Relaxed surfaces of OsTa4 (R-3m)

Miller indices refer to the conventional cell with roughly a = 4.6 Å, c = 14.1 Å. A slab's termination, or an adsorbate's site, needn't be the most stable one. Unless it was free, the lattice is the bulk crystal's, which may come from another functional.

A (01-15) slab (6 Os and 24 Ta atoms), relaxed in r2SCAN:
30
Lattice="4.5664 0 0 2.2832 8.0954 0 0 0 26.4796" pbc="T T F"
Ta 4.566 1.612 7.426
Ta 2.283 6.419 7.511
Ta 2.283 0.069 7.561
Ta 2.283 3.32 7.569
Os 4.566 4.861 7.708
Ta 4.566 0.05 9.785
Os 2.283 1.654 9.771
Ta 4.566 3.235 9.757
Ta 4.566 6.487 9.758
Ta 2.283 4.927 9.858
Ta 2.283 3.246 12.047
Ta 2.283 0.026 12.072
Ta 4.566 1.703 12.129
Ta 4.566 4.929 12.123
Os 2.283 6.537 12.099
Ta 4.566 0.045 14.351
Ta 2.283 1.722 14.408
Os 4.566 3.306 14.381
Ta 2.283 4.914 14.357
Ta 4.566 6.597 14.432
Ta 4.566 4.916 16.622
Os 2.283 0.094 16.708
Ta 4.566 1.698 16.694
Ta 2.283 3.356 16.721
Ta 2.283 6.609 16.723
Os 2.283 4.982 18.772
Ta 2.283 1.679 18.919
Ta 4.566 6.524 18.91
Ta 4.566 3.425 18.969
Ta 4.566 0.136 19.054

A (11-20) slab (6 Os and 24 Ta atoms), relaxed in r2SCAN:
30
Lattice="5.3893 0 0 1.5201 6.8983 0 0 0 26.3161" pbc="T T F"
Ta 2.323 1.345 7.436
Ta 4.587 5.554 7.436
Ta 4.879 2.71 7.501
Ta 2.031 4.188 7.501
Os 0 0 7.664
Ta 3.928 0.709 9.726
Ta 1.046 2.101 9.732
Os 3.455 3.449 9.707
Ta 5.864 4.797 9.732
Ta 2.982 6.189 9.726
Os 0 0 12.019
Ta 2.408 1.354 12.016
Ta 4.893 2.741 12.024
Ta 2.016 4.157 12.024
Ta 4.501 5.544 12.016
Ta 3.951 0.708 14.292
Ta 1.047 2.095 14.3
Os 3.455 3.449 14.297
Ta 5.863 4.803 14.3
Ta 2.958 6.19 14.292
Os 0 0 16.609
Ta 2.409 1.348 16.584
Ta 4.916 2.74 16.59
Ta 1.993 4.158 16.59
Ta 4.5 5.55 16.584
Os 3.455 3.449 18.652
Ta 3.965 0.739 18.815
Ta 2.944 6.159 18.815
Ta 1.132 2.105 18.88
Ta 5.777 4.794 18.88

A (0001) slab (3 Os and 12 Ta atoms), relaxed in r2SCAN with the first 5 atoms held:
15
Lattice="4.5664 0 0 -2.2832 3.9546 0 0 0 27.9662" pbc="T T F"
Ta 0 2.636 12.15
Os 0 0 13.056
Ta 2.283 1.318 13.962
Ta 0 2.636 14.997
Ta 0 0 15.816
Ta 0 0 7.667
Os 2.283 1.318 8.479
Ta 0 2.636 9.157
Ta 0 0 10.293
Ta 2.283 1.318 11.107
Ta 2.283 1.318 16.888
Os 0 2.636 17.73
Ta 0 0 18.766
Ta 2.283 1.318 19.616
Ta 0 2.636 20.296

A (01-12) slab (5 Os and 20 Ta atoms), relaxed in r2SCAN:
25
Lattice="4.5664 0 0 0 5.3893 0 0 0 31.3965" pbc="T T F"
Ta 0 4.611 7.675
Ta 2.283 2.814 8.189
Os 0 1.519 8.915
Ta 2.283 0.024 9.363
Ta 0 3.955 10.171
Ta 2.283 2.552 10.888
Ta 0 1.013 11.566
Os 2.283 4.976 12.248
Ta 0 3.539 12.945
Ta 2.283 1.987 13.599
Ta 0 0.633 14.352
Ta 2.283 4.479 14.982
Os 0 3.04 15.698
Ta 2.283 1.601 16.414
Ta 0 0.058 17.044
Ta 2.283 4.093 17.798
Ta 0 2.541 18.451
Os 2.283 1.104 19.148
Ta 0 5.067 19.83
Ta 2.283 3.529 20.508
Ta 0 2.125 21.226
Ta 2.283 0.667 22.033
Os 0 4.561 22.482
Ta 2.283 3.267 23.207
Ta 0 1.469 23.722

A (01-18) slab (7 Os and 28 Ta atoms), relaxed in r2SCAN with the first 13 atoms held:
35
Lattice="4.5664 0 0 0 11.5458 0 0 0 25.7611" pbc="T T F"
Os 2.283 9.353 10.961
Ta 0 10.926 11.251
Ta 2.283 1.005 11.66
Ta 0 2.542 11.871
Ta 2.283 4.168 12.28
Os 0 5.741 12.571
Ta 2.283 7.313 12.861
Ta 0 8.939 13.27
Ta 2.283 10.476 13.481
Ta 0 0.556 13.89
Os 2.283 2.129 14.181
Ta 0 3.701 14.471
Ta 2.283 5.327 14.88
Ta 0 3.565 7.667
Os 2.283 5.069 7.976
Ta 0 6.586 8.095
Ta 2.283 8.304 8.464
Ta 0 9.815 8.653
Ta 2.283 11.457 9.092
Os 0 1.428 9.436
Ta 2.283 2.957 9.564
Ta 0 4.615 10.071
Ta 2.283 6.172 10.275
Ta 0 7.799 10.652
Ta 0 6.863 15.074
Ta 2.283 8.5 15.484
Os 0 10.044 15.762
Ta 2.283 0.13 16.192
Ta 0 1.756 16.47
Ta 2.283 3.253 16.704
Ta 0 4.931 17.087
Os 2.283 6.455 17.193
Ta 0 7.955 17.643
Ta 2.283 9.494 18.012
Ta 0 11.029 18.096
